Relaxed crystal structures

CuAlO2 (R-3m), relaxed in r2SCAN+U:
{"group": "R-3m", "cell": {"a": 2.845, "c": 17.003}, "sites": [["Cu", "3a", 0, 0, 0], ["Al", "3b", 0, 0, 0.5], ["O", "6c", 0, 0, 0.11]]}

CuPdO2 (Pmmm), relaxed in r2SCAN+U:
{"group": "Pmmm", "cell": {"a": 2.956, "b": 3.015, "c": 5.253}, "sites": [["Cu", "1b", 0.5, 0, 0], ["Pd", "1g", 0, 0.5, 0.5], ["O", "2q", 0, 0, 0.2409]]}

CuPdO2 (Pmna), relaxed in r2SCAN+U:
{"group": "Pmna", "cell": {"a": 5.258, "b": 4.183, "c": 4.219}, "sites": [["Cu", "2a", 0, 0, 0], ["Pd", "2c", 0.5, 0.5, 0], ["O", "4g", 0.25, 0.2359, 0.25]]}

CuPtO2 (Pmna), relaxed in r2SCAN+U:
{"group": "Pmna", "cell": {"a": 5.246, "b": 4.231, "c": 4.26}, "sites": [["Cu", "2a", 0, 0, 0], ["Pt", "2c", 0.5, 0.5, 0], ["O", "4g", 0.25, 0.238, 0.25]]}

CuPdO2 (I4122), relaxed in r2SCAN+U:
{"group": "I4_122", "cell": {"a": 4.204, "c": 10.518}, "sites": [["Cu", "4a", 0, 0, 0], ["Pd", "4b", 0, 0, 0.5], ["O", "8f", 0.2379, 0.25, 0.125]]}

CuZnO2 (P42/mmc), relaxed in r2SCAN+U:
{"group": "P4_2/mmc", "cell": {"a": 3.009, "c": 10.016}, "sites": [["Cu", "2b", 0.5, 0.5, 0], ["Zn", "2e", 0, 0, 0.25], ["O", "4i", 0, 0.5, 0.1266]]}

CuBeO2 (P42/mmc), relaxed in r2SCAN+U:
{"group": "P4_2/mmc", "cell": {"a": 2.792, "c": 8.939}, "sites": [["Cu", "2b", 0.5, 0.5, 0], ["Be", "2e", 0, 0, 0.25], ["O", "4i", 0, 0.5, 0.1497]]}

CuBeO2 (P42/mmc), relaxed in r2SCANh:
{"group": "P4_2/mmc", "cell": {"a": 2.785, "c": 8.899}, "sites": [["Cu", "2b", 0.5, 0.5, 0], ["Be", "2e", 0, 0, 0.25], ["O", "4i", 0, 0.5, 0.1492]]}

Cu2Pd3O5 (Cccm), relaxed in r2SCAN+U:
{"group": "Cccm", "cell": {"a": 21.079, "b": 4.237, "c": 5.275}, "sites": [["Pd", "8l", 0.0522, 0.2533, 0], ["Cu", "8l", 0.1512, 0.7516, 0], ["Pd", "4e", 0.25, 0.25, 0], ["O", "4a", 0, 0, 0.25], ["O", "8g", 0.3952, 0, 0.25], ["O", "8g", 0.1979, 0, 0.25]]}

Cu2Pd2O3 (I41/amd), relaxed in r2SCAN+U:
{"group": "I4_1/amd", "origin": 2, "cell": {"a": 6.035, "c": 10.117}, "sites": [["Cu", "8c", 0, 0, 0], ["Pd", "8d", 0, 0, 0.5], ["O", "8e", 0, 0.25, 0.1105], ["O", "4b", 0, 0.25, 0.375]]}

Ag2O (Pn-3m), relaxed in r2SCAN+U:
{"group": "Pn-3m", "origin": 2, "cell": {"a": 4.757}, "sites": [["Ag", "4b", 0, 0, 0], ["O", "2a", 0.25, 0.25, 0.25]]}

CuRuO2 (P21/m), relaxed in r2SCAN+U:
{"group": "P2_1/m", "cell": {"a": 4.852, "b": 3.141, "c": 6.158, "beta": 104.18}, "sites": [["Cu", "2e", 0.2495, 0.25, 0.4899], ["Ru", "2e", 0.7364, 0.25, 0.0032], ["O", "2e", 0.1543, 0.25, 0.1779], ["O", "2e", 0.3365, 0.25, 0.8008]]}
